Relaxed surfaces of NbN (P4/nmm)

Miller indices refer to the conventional cell with roughly a = 3.0 Å, c = 4.6 Å. A slab's termination, or an adsorbate's site, needn't be the most stable one. Unless it was free, the lattice is the bulk crystal's, which may come from another functional.

A (001) slab (4 N and 4 Nb atoms), relaxed in r2SCAN:
8
Lattice="3.0751 0 0 0 3.0751 0 0 0 21.8749" pbc="T T F"
N 2.306 2.306 7.389
Nb 0.769 0.769 7.743
Nb 2.306 2.306 9.669
N 0.769 0.769 9.894
N 2.306 2.306 11.981
Nb 0.769 0.769 12.205
Nb 2.306 2.306 14.132
N 0.769 0.769 14.486

A (001) slab with H added as an adsorbate (1 H, 16 N and 16 Nb atoms), relaxed in r2SCAN with the first 16 atoms held:
33
Lattice="6.1501 0 0 0 6.1501 0 0 0 21.8749" pbc="T T F"
N 2.306 2.306 6.139
N 5.381 2.306 6.139
N 2.306 5.381 6.139
N 5.381 5.381 6.139
Nb 0.769 0.769 6.493
Nb 3.844 0.769 6.493
Nb 0.769 3.844 6.493
Nb 3.844 3.844 6.493
Nb 2.306 2.306 8.419
Nb 5.381 2.306 8.419
Nb 2.306 5.381 8.419
Nb 5.381 5.381 8.419
N 0.769 0.769 8.644
N 3.844 0.769 8.644
N 0.769 3.844 8.644
N 3.844 3.844 8.644
N 2.299 5.37 10.619
N 2.309 2.315 10.749
N 5.388 5.386 10.749
N 5.38 2.304 10.774
Nb 0.82 0.73 10.976
Nb 3.794 0.721 10.965
Nb 0.806 3.883 10.99
Nb 3.807 3.893 10.98
Nb 2.296 2.311 12.911
Nb 5.393 2.321 12.906
Nb 5.385 5.366 12.912
Nb 2.294 5.364 13.107
N 0.754 0.778 13.217
N 3.855 0.779 13.189
N 3.854 3.828 13.228
N 0.756 3.83 13.255
H 2.303 5.376 14.887

A (001) slab with H added as an adsorbate (1 H, 16 N and 16 Nb atoms), relaxed in r2SCAN with the first 16 atoms held:
33
Lattice="6.1501 0 0 0 6.1501 0 0 0 21.8749" pbc="T T F"
N 2.306 2.306 6.139
N 5.381 2.306 6.139
N 2.306 5.381 6.139
N 5.381 5.381 6.139
Nb 0.769 0.769 6.493
Nb 3.844 0.769 6.493
Nb 0.769 3.844 6.493
Nb 3.844 3.844 6.493
Nb 2.306 2.306 8.419
Nb 5.381 2.306 8.419
Nb 2.306 5.381 8.419
Nb 5.381 5.381 8.419
N 0.769 0.769 8.644
N 3.844 0.769 8.644
N 0.769 3.844 8.644
N 3.844 3.844 8.644
N 2.301 2.301 10.764
N 5.388 2.302 10.764
N 2.302 5.388 10.764
N 5.388 5.388 10.764
Nb 0.769 0.769 10.918
Nb 3.843 3.843 10.871
Nb 3.845 0.77 10.967
Nb 0.77 3.845 10.967
Nb 2.228 2.228 12.922
Nb 5.463 2.229 12.923
N 3.846 3.846 12.914
Nb 2.229 5.463 12.923
Nb 5.463 5.463 12.923
N 3.846 0.77 13.259
N 0.77 3.846 13.259
N 0.771 0.771 13.87
H 0.771 0.771 14.901

A (001) slab (16 N and 16 Nb atoms), relaxed in r2SCAN with the first 16 atoms held:
32
Lattice="6.1501 0 0 0 6.1501 0 0 0 21.8749" pbc="T T F"
N 2.306 2.306 6.139
N 5.381 2.306 6.139
N 2.306 5.381 6.139
N 5.381 5.381 6.139
Nb 0.769 0.769 6.493
Nb 3.844 0.769 6.493
Nb 0.769 3.844 6.493
Nb 3.844 3.844 6.493
Nb 2.306 2.306 8.419
Nb 5.381 2.306 8.419
Nb 2.306 5.381 8.419
Nb 5.381 5.381 8.419
N 0.769 0.769 8.644
N 3.844 0.769 8.644
N 0.769 3.844 8.644
N 3.844 3.844 8.644
N 2.303 2.31 10.732
N 5.379 2.309 10.732
N 2.301 5.38 10.731
N 5.38 5.382 10.732
Nb 0.766 0.77 10.945
Nb 3.84 0.769 10.939
Nb 3.841 3.845 10.947
Nb 0.765 3.845 10.953
Nb 2.293 2.317 12.879
Nb 5.382 2.317 12.879
Nb 2.293 5.371 12.879
Nb 5.382 5.371 12.879
N 0.762 0.769 13.218
N 3.838 0.77 13.198
N 0.762 3.844 13.247
N 3.837 3.843 13.226

A (001) slab (16 N and 16 Nb atoms), relaxed in HSE06+D4 with the first 16 atoms held:
32
Lattice="6.1501 0 0 0 6.1501 0 0 0 21.8749" pbc="T T F"
N 2.306 2.306 6.139
N 5.381 2.306 6.139
N 2.306 5.381 6.139
N 5.381 5.381 6.139
Nb 0.769 0.769 6.493
Nb 3.844 0.769 6.493
Nb 0.769 3.844 6.493
Nb 3.844 3.844 6.493
Nb 2.306 2.306 8.419
Nb 5.381 2.306 8.419
Nb 2.306 5.381 8.419
Nb 5.381 5.381 8.419
N 0.769 0.769 8.644
N 3.844 0.769 8.644
N 0.769 3.844 8.644
N 3.844 3.844 8.644
N 2.306 2.306 10.699
N 5.381 2.306 10.699
N 2.306 5.381 10.699
N 5.381 5.381 10.699
Nb 0.769 0.769 10.924
Nb 3.844 0.769 10.924
Nb 0.769 3.844 10.924
Nb 3.844 3.844 10.924
Nb 2.306 2.306 12.83
Nb 5.381 2.306 12.83
Nb 2.306 5.381 12.83
Nb 5.381 5.381 12.83
N 0.769 0.769 13.165
N 3.844 0.769 13.165
N 0.769 3.844 13.165
N 3.844 3.844 13.165

A (001) slab with H added as an adsorbate (1 H, 16 N and 16 Nb atoms), relaxed in HSE06+D4 with the first 16 atoms held:
33
Lattice="6.1501 0 0 0 6.1501 0 0 0 21.8749" pbc="T T F"
N 2.306 2.306 6.139
N 5.381 2.306 6.139
N 2.306 5.381 6.139
N 5.381 5.381 6.139
Nb 0.769 0.769 6.493
Nb 3.844 0.769 6.493
Nb 0.769 3.844 6.493
Nb 3.844 3.844 6.493
Nb 2.306 2.306 8.419
Nb 5.381 2.306 8.419
Nb 2.306 5.381 8.419
Nb 5.381 5.381 8.419
N 0.769 0.769 8.644
N 3.844 0.769 8.644
N 0.769 3.844 8.644
N 3.844 3.844 8.644
N 2.309 2.322 10.689
N 5.382 2.296 10.732
N 2.306 5.356 10.671
N 5.384 5.369 10.691
Nb 0.809 0.742 10.895
Nb 3.809 0.741 10.894
Nb 0.779 3.855 10.957
Nb 3.833 3.858 10.955
Nb 2.303 2.258 12.825
Nb 5.381 5.41 12.826
Nb 5.38 2.432 12.859
Nb 2.306 5.248 13.047
N 0.761 0.775 13.058
N 3.848 0.776 13.055
N 0.763 3.837 13.21
N 3.847 3.835 13.208
H 2.311 5.334 14.826
